Relaxed structures from a DFT study of the In vacancy at the perfect screw dislocation in InP (F-43m)

They can include metastable forms and reference structures, such as a clean host or a free molecule. Learned potentials proposed many of the starting structures, and made any amorphous part.

The defect in the perfect supercell (In287P288, charge +3), relaxed in r2SCAN:
575
Lattice="21.7031 -20.4618 0 21.7031 20.4618 0 0 0 16.707" pbc="T T T"
P 12.06 -11.093 0
In 14.473 -10.236 -0.001
P 14.47 -7.676 -0.001
In 9.648 -6.822 -0.001
P 19.286 -0.843 0.001
In 14.466 0.012 -0.001
P 14.466 2.575 0.004
P 21.701 2.562 0.007
In 16.872 3.438 0.005
In 24.114 3.41 0.001
P 31.355 5.948 -0.002
P 9.675 6.011 0.003
P 16.872 6.006 0.02
P 24.115 5.969 0.01
In 19.294 6.823 0.019
In 26.529 6.819 0.002
In 12.086 6.888 0.01
P 19.291 9.383 0.026
P 26.527 9.378 0.006
P 12.13 9.472 0.023
In 21.706 10.226 0.015
In 28.943 10.225 0.001
P 21.692 12.788 0.008
P 28.937 12.785 0
In 24.114 13.643 0.002
In 17.134 13.688 0.077
In 14.429 10.67 0.251
In 35.209 -7.185 1.837
P 32.664 -7.696 2.029
In 27.783 -6.828 2.045
P 35.029 -4.53 1.983
In 32.578 -0.067 2.044
In 20.494 -17.059 2.086
P 20.5 -14.501 2.085
P 27.733 -14.495 2.086
In 15.677 -13.653 2.084
In 22.912 -13.644 2.084
P 15.677 -11.093 2.086
P 22.919 -11.084 2.083
P 30.136 -11.091 2.088
In 10.856 -10.237 2.088
In 18.089 -10.235 2.086
In 25.331 -10.231 2.079
In 32.534 -10.244 2.084
P 10.851 -7.677 2.088
P 18.09 -7.675 2.086
P 25.361 -7.672 2.066
In 13.265 -6.822 2.087
In 20.501 -6.819 2.083
P 6.027 -4.263 2.086
P 13.261 -4.261 2.086
P 20.493 -4.259 2.086
P 27.737 -4.271 2.063
In 8.44 -3.409 2.086
In 15.672 -3.405 2.086
In 22.905 -3.409 2.079
In 30.143 -3.419 2.057
In 37.34 -3.45 2.099
P 1.2 -0.854 2.083
P 22.904 -0.85 2.087
P 30.149 -0.866 2.063
P 37.37 -0.895 2.076
P 8.438 -0.848 2.085
P 15.67 -0.844 2.088
In 3.614 -0.001 2.084
In 10.849 0.008 2.085
In 18.08 0.014 2.089
In 25.315 0.001 2.08
In 39.779 -0.019 2.089
P 32.568 2.501 2.065
P 39.785 2.539 2.084
P 3.615 2.556 2.084
P 10.849 2.57 2.086
P 18.076 2.577 2.095
P 25.317 2.559 2.09
In 6.027 3.409 2.085
In 13.258 3.426 2.09
In 20.494 3.414 2.096
In 27.73 3.408 2.082
In 34.968 3.387 2.077
P 34.969 5.947 2.083
P 13.26 5.989 2.096
P 20.495 5.973 2.109
P 27.732 5.966 2.091
In 8.439 6.815 2.09
In 15.664 6.844 2.107
In 22.909 6.82 2.099
In 30.149 6.809 2.086
P 15.671 9.404 2.141
P 22.909 9.38 2.104
P 30.146 9.37 2.09
In 18.089 10.18 2.132
In 25.324 10.23 2.095
P 25.315 12.789 2.092
In 20.532 13.643 2.114
In 27.732 13.639 2.089
P 20.488 16.195 2.086
In 22.908 17.053 2.085
P 18.109 12.748 2.18
P 28.982 -7.679 4.139
In 31.405 -6.836 4.105
P 31.367 -4.285 4.127
In 33.807 -3.531 4.06
P 33.785 -0.949 4.12
In 28.939 -0.006 4.15
P 21.703 -17.906 4.174
In 24.114 -17.053 4.173
P 16.883 -14.503 4.173
P 24.116 -14.495 4.174
In 19.294 -13.645 4.173
In 26.526 -13.644 4.174
P 12.061 -11.093 4.175
P 19.297 -11.086 4.173
P 26.529 -11.085 4.172
In 14.473 -10.236 4.175
In 21.709 -10.231 4.171
In 28.937 -10.236 4.173
P 14.471 -7.676 4.175
P 21.717 -7.671 4.167
In 9.644 -6.824 4.177
In 16.884 -6.82 4.175
In 24.133 -6.823 4.152
P 9.642 -4.264 4.175
P 16.877 -4.26 4.175
P 24.116 -4.265 4.164
P 38.589 -4.274 4.171
In 4.821 -3.412 4.174
In 12.055 -3.409 4.174
In 19.287 -3.401 4.174
In 26.526 -3.414 4.151
P 4.819 -0.854 4.173
P 26.527 -0.857 4.162
P 40.995 -0.857 4.174
P 12.053 -0.848 4.174
P 19.283 -0.84 4.18
In 0.001 0 4.174
In 7.231 -0.002 4.174
In 14.464 0.007 4.176
In 21.698 0.004 4.177
In 36.169 -0.021 4.159
P 36.174 2.536 4.165
P 7.232 2.557 4.175
P 14.463 2.568 4.178
P 21.696 2.563 4.187
P 28.94 2.551 4.165
In 9.642 3.409 4.178
In 16.873 3.425 4.188
In 24.11 3.412 4.179
In 31.36 3.382 4.151
In 38.583 3.401 4.171
P 31.356 5.944 4.168
P 9.646 5.968 4.179
P 16.871 5.987 4.201
P 24.111 5.971 4.19
In 12.054 6.827 4.188
In 19.29 6.814 4.203
In 26.526 6.819 4.18
In 33.766 6.809 4.17
P 12.069 9.381 4.174
P 19.301 9.372 4.223
P 26.524 9.379 4.186
In 21.711 10.224 4.199
In 28.941 10.224 4.18
P 14.488 12.75 4.181
P 21.706 12.783 4.206
P 28.932 12.784 4.18
In 16.867 13.637 4.244
In 24.121 13.642 4.186
P 24.109 16.199 4.174
In 19.293 17.052 4.18
In 14.498 10.202 4.258
P 25.334 -7.675 6.245
P 32.561 -7.686 6.223
In 27.746 -6.824 6.219
In 34.964 -6.833 6.245
P 27.739 -4.268 6.235
P 34.978 -4.282 6.21
In 30.15 -3.417 6.211
In 37.381 -3.41 6.25
P 30.15 -0.863 6.233
In 32.57 -0.04 6.201
P 32.567 2.523 6.237
In 20.5 -17.052 6.262
P 20.5 -14.495 6.263
P 27.73 -14.497 6.263
In 15.68 -13.646 6.261
In 22.911 -13.642 6.262
P 15.68 -11.087 6.263
P 22.911 -11.084 6.261
P 30.144 -11.088 6.26
In 10.856 -10.239 6.264
In 18.093 -10.231 6.263
In 25.321 -10.234 6.258
P 10.851 -7.678 6.265
P 18.095 -7.672 6.262
In 13.265 -6.822 6.264
In 20.509 -6.817 6.258
P 6.023 -4.267 6.264
P 13.26 -4.262 6.263
P 20.494 -4.257 6.262
In 8.437 -3.414 6.264
In 15.672 -3.405 6.264
In 22.907 -3.41 6.253
P 1.205 -0.853 6.262
P 8.435 -0.855 6.263
P 22.906 -0.851 6.263
P 37.38 -0.857 6.251
P 15.668 -0.845 6.266
In 3.617 -0.001 6.263
In 10.847 -0.002 6.264
In 18.078 0.016 6.272
In 25.319 -0.001 6.252
In 39.79 0.002 6.259
P 3.615 2.556 6.263
P 10.847 2.557 6.266
P 18.073 2.579 6.285
P 25.32 2.557 6.264
P 39.791 2.556 6.26
In 6.026 3.407 6.263
In 13.256 3.41 6.27
In 20.491 3.414 6.279
In 27.733 3.407 6.254
In 34.97 3.4 6.251
P 13.259 5.968 6.275
P 20.491 5.973 6.296
P 27.733 5.965 6.266
P 34.972 5.958 6.259
In 8.435 6.815 6.263
In 15.672 6.81 6.306
In 22.905 6.821 6.282
In 30.152 6.803 6.259
P 22.905 9.38 6.293
P 30.147 9.365 6.266
In 10.852 10.217 6.253
In 18.086 10.224 6.307
In 25.32 10.229 6.278
P 18.091 12.782 6.312
P 25.308 12.788 6.282
In 20.498 13.644 6.291
In 27.727 13.636 6.272
P 20.498 16.198 6.265
In 22.91 17.053 6.265
P 15.681 9.364 6.351
P 26.526 -11.086 8.348
In 28.933 -10.237 8.341
P 21.716 -7.671 8.348
P 28.928 -7.678 8.324
In 24.131 -6.823 8.339
In 31.325 -6.818 8.28
P 24.115 -4.265 8.34
P 31.343 -4.263 8.309
P 38.586 -4.263 8.338
In 26.524 -3.413 8.321
In 33.745 -3.397 8.267
P 26.53 -0.856 8.338
P 33.763 -0.85 8.316
P 40.996 -0.851 8.347
In 0.002 0.002 8.35
In 28.94 0 8.321
In 36.174 0.005 8.332
P 28.943 2.554 8.34
P 36.176 2.558 8.344
In 31.363 3.384 8.332
In 38.588 3.412 8.348
P 31.359 5.946 8.347
In 33.768 6.81 8.35
In 19.293 17.058 8.347
P 21.704 -17.904 8.351
In 24.115 -17.052 8.351
P 16.886 -14.494 8.351
P 24.114 -14.495 8.352
In 19.298 -13.64 8.352
In 26.524 -13.645 8.351
P 12.063 -11.092 8.352
P 19.298 -11.082 8.353
In 14.475 -10.235 8.352
In 21.71 -10.23 8.352
P 14.473 -7.674 8.352
In 9.646 -6.825 8.354
In 16.887 -6.819 8.351
P 9.642 -4.265 8.353
P 16.878 -4.258 8.352
In 4.821 -3.414 8.354
In 12.055 -3.41 8.353
In 19.289 -3.399 8.352
P 4.818 -0.855 8.352
P 12.053 -0.85 8.354
P 19.283 -0.837 8.362
In 7.23 -0.003 8.352
In 14.464 0.006 8.356
In 21.7 0.003 8.353
P 7.23 2.556 8.352
P 14.463 2.567 8.362
P 21.698 2.562 8.366
In 9.641 3.408 8.354
In 16.87 3.431 8.382
In 24.113 3.409 8.355
P 9.642 5.967 8.354
P 16.864 5.996 8.415
P 24.112 5.968 8.367
In 12.051 6.817 8.359
In 19.282 6.826 8.385
In 26.528 6.816 8.357
P 12.052 9.376 8.353
P 19.28 9.387 8.404
P 26.525 9.376 8.364
In 14.454 10.236 8.414
In 21.695 10.233 8.382
In 28.942 10.22 8.356
P 14.459 12.792 8.368
P 21.675 12.791 8.393
P 28.935 12.781 8.357
In 16.867 13.645 8.382
In 24.097 13.64 8.371
P 24.109 16.197 8.354
In 20.501 -17.049 10.439
P 20.503 -14.493 10.441
P 27.73 -14.494 10.441
In 15.68 -13.647 10.441
In 22.914 -13.64 10.442
P 15.679 -11.088 10.442
P 22.918 -11.082 10.442
P 30.137 -11.084 10.435
In 10.858 -10.238 10.441
In 18.092 -10.232 10.441
In 25.33 -10.232 10.44
In 32.54 -10.235 10.425
P 10.854 -7.678 10.442
P 18.093 -7.673 10.44
P 25.336 -7.674 10.436
P 32.524 -7.676 10.373
In 13.267 -6.821 10.441
In 20.506 -6.819 10.437
In 27.746 -6.82 10.423
In 34.895 -6.772 10.394
P 6.025 -4.266 10.442
P 13.262 -4.26 10.441
P 20.497 -4.259 10.438
P 27.72 -4.264 10.417
P 34.957 -4.234 10.362
In 8.438 -3.411 10.441
In 15.674 -3.404 10.442
In 22.91 -3.411 10.431
In 30.116 -3.394 10.379
In 37.371 -3.39 10.399
P 1.2 -0.855 10.441
P 8.437 -0.85 10.442
P 22.91 -0.853 10.438
P 15.671 -0.842 10.446
P 30.14 -0.845 10.416
P 37.378 -0.843 10.425
In 3.614 -0.001 10.44
In 10.848 0.005 10.442
In 25.322 -0.002 10.428
In 32.558 -0.018 10.417
In 39.792 0.006 10.43
P 32.563 2.539 10.433
P 3.615 2.556 10.441
P 10.849 2.567 10.445
P 25.324 2.555 10.44
P 39.792 2.559 10.438
In 6.026 3.409 10.44
In 13.259 3.423 10.448
In 27.737 3.405 10.432
In 34.972 3.399 10.437
P 27.737 5.963 10.442
P 34.972 5.957 10.441
In 8.435 6.818 10.438
In 30.154 6.804 10.438
P 30.15 9.365 10.443
In 27.729 13.637 10.446
P 20.489 16.198 10.438
In 22.906 17.051 10.441
In 18.078 0.023 10.454
P 18.071 2.589 10.476
In 20.492 3.417 10.455
P 13.258 5.985 10.454
P 20.489 5.976 10.471
In 22.905 6.82 10.457
In 15.654 6.875 10.502
P 22.9 9.38 10.467
In 18.063 10.24 10.486
In 25.317 10.227 10.454
P 18.009 12.799 10.514
P 25.311 12.786 10.453
In 20.446 13.645 10.475
P 15.631 9.456 10.553
In 31.362 -6.776 12.444
In 33.717 -3.436 12.43
In 21.701 -20.459 12.528
P 21.703 -17.904 12.529
In 24.116 -17.049 12.53
P 16.883 -14.505 12.53
P 24.122 -14.491 12.531
In 19.294 -13.646 12.53
In 26.534 -13.637 12.532
P 12.062 -11.092 12.531
P 19.296 -11.088 12.53
P 26.544 -11.077 12.531
In 14.474 -10.235 12.53
In 21.707 -10.232 12.529
In 28.954 -10.224 12.528
P 14.473 -7.675 12.529
P 21.712 -7.673 12.527
P 28.97 -7.666 12.521
In 9.648 -6.822 12.53
In 16.886 -6.82 12.528
In 24.125 -6.822 12.524
P 9.646 -4.261 12.529
P 16.88 -4.26 12.529
P 24.113 -4.264 12.522
P 31.309 -4.238 12.479
P 38.575 -4.246 12.494
In 4.821 -3.41 12.53
In 12.058 -3.404 12.529
In 19.291 -3.404 12.527
In 26.521 -3.409 12.511
P 4.82 -0.851 12.529
P 26.525 -0.854 12.52
P 33.764 -0.887 12.516
P 40.988 -0.853 12.523
P 12.057 -0.842 12.531
P 19.289 -0.844 12.533
In 7.232 0.004 12.529
In 14.467 0.017 12.534
In 21.703 0.002 12.527
In 28.934 -0.001 12.511
In 36.17 -0.019 12.518
P 36.174 2.537 12.528
P 7.235 2.565 12.53
P 14.464 2.581 12.54
P 21.703 2.561 12.538
P 28.94 2.554 12.524
In 9.644 3.421 12.532
In 24.117 3.409 12.53
In 31.358 3.39 12.525
In 38.584 3.4 12.528
P 9.645 5.984 12.532
P 24.117 5.967 12.54
P 31.357 5.95 12.53
In 12.051 6.835 12.537
In 26.531 6.816 12.532
In 33.767 6.81 12.529
P 12.049 9.401 12.524
P 26.529 9.375 12.537
In 28.945 10.223 12.531
P 21.681 12.786 12.543
P 28.938 12.783 12.532
In 24.104 13.642 12.538
P 24.108 16.199 12.53
In 19.297 17.061 12.52
In 16.862 3.469 12.563
P 16.845 6.047 12.607
In 19.279 6.831 12.557
P 19.268 9.391 12.574
In 21.69 10.226 12.557
In 16.778 13.685 12.587
In 14.423 10.308 12.664
P 14.248 12.948 12.658
P 32.791 -7.518 14.492
P 34.933 -6.788 14.539
P 34.896 -4.527 14.479
In 20.484 -17.071 14.616
P 20.495 -14.51 14.617
P 27.762 -14.464 14.619
In 15.678 -13.651 14.618
In 22.906 -13.648 14.617
P 15.678 -11.092 14.618
P 22.914 -11.088 14.617
P 30.214 -11.011 14.617
In 10.857 -10.237 14.619
In 18.09 -10.235 14.618
In 25.325 -10.233 14.615
P 10.853 -7.676 14.618
P 18.091 -7.675 14.617
P 25.341 -7.674 14.612
In 13.266 -6.821 14.617
In 20.503 -6.82 14.615
In 27.751 -6.819 14.606
P 6.028 -4.262 14.617
P 13.263 -4.26 14.617
P 20.495 -4.26 14.616
P 27.727 -4.264 14.601
In 37.327 -3.511 14.573
In 8.441 -3.406 14.617
In 15.674 -3.404 14.617
In 22.907 -3.41 14.611
In 30.128 -3.405 14.591
P 22.907 -0.852 14.617
P 30.139 -0.855 14.602
P 37.335 -0.942 14.608
P 1.204 -0.85 14.615
P 8.442 -0.845 14.617
P 15.672 -0.843 14.619
In 3.62 0.008 14.617
In 10.852 0.014 14.618
In 18.081 0.016 14.62
In 25.318 0 14.609
In 32.56 -0.039 14.608
In 39.755 -0.045 14.609
P 32.563 2.522 14.614
P 39.773 2.519 14.615
P 3.627 2.569 14.617
P 10.856 2.578 14.62
P 18.08 2.579 14.629
P 25.321 2.557 14.619
In 6.04 3.432 14.618
In 13.265 3.44 14.627
In 20.497 3.415 14.626
In 27.733 3.407 14.613
In 34.968 3.393 14.615
P 13.262 6.01 14.631
P 20.496 5.974 14.636
P 27.735 5.965 14.621
P 34.97 5.951 14.618
In 22.911 6.818 14.628
In 30.151 6.809 14.618
In 8.473 6.871 14.623
P 22.91 9.378 14.634
P 30.148 9.369 14.62
In 25.324 10.229 14.624
In 10.943 10.298 14.63
P 18.042 12.778 14.626
P 25.315 12.788 14.622
In 20.495 13.649 14.628
In 27.732 13.64 14.619
P 20.488 16.2 14.613
In 22.912 17.056 14.617
In 15.634 6.958 14.699
In 18.044 10.21 14.663
P 15.577 9.571 14.821
P 21.698 -17.912 16.704
In 24.112 -17.053 16.703
P 16.881 -14.513 16.704
P 24.121 -14.494 16.704
In 19.291 -13.65 16.705
In 26.533 -13.638 16.703
P 19.295 -11.091 16.705
P 26.545 -11.077 16.699
In 21.706 -10.234 16.704
In 28.956 -10.225 16.699
P 21.713 -7.674 16.703
P 29.032 -7.667 16.658
In 16.883 -6.82 16.705
In 24.126 -6.823 16.698
In 31.461 -6.811 16.67
P 9.645 -4.261 16.705
P 16.878 -4.26 16.705
P 24.113 -4.265 16.699
P 31.35 -4.27 16.668
P 38.542 -4.28 16.697
In 33.793 -3.555 16.676
In 4.825 -3.406 16.705
In 12.057 -3.406 16.704
In 19.289 -3.403 16.704
In 26.52 -3.41 16.691
P 33.785 -0.975 16.661
P 26.522 -0.854 16.698
P 40.977 -0.866 16.701
P 4.826 -0.846 16.704
P 12.056 -0.844 16.705
In 7.238 0.012 16.703
In 21.7 0.003 16.705
In 28.932 -0.003 16.692
In 36.164 -0.038 16.697
P 36.171 2.519 16.698
P 7.246 2.576 16.705
P 28.938 2.553 16.701
In 9.656 3.441 16.705
In 31.356 3.388 16.699
In 38.579 3.39 16.702
In 33.765 6.809 16.705
P 24.112 16.201 16.705
In 19.293 17.047 16.7
In 21.696 20.455 16.702
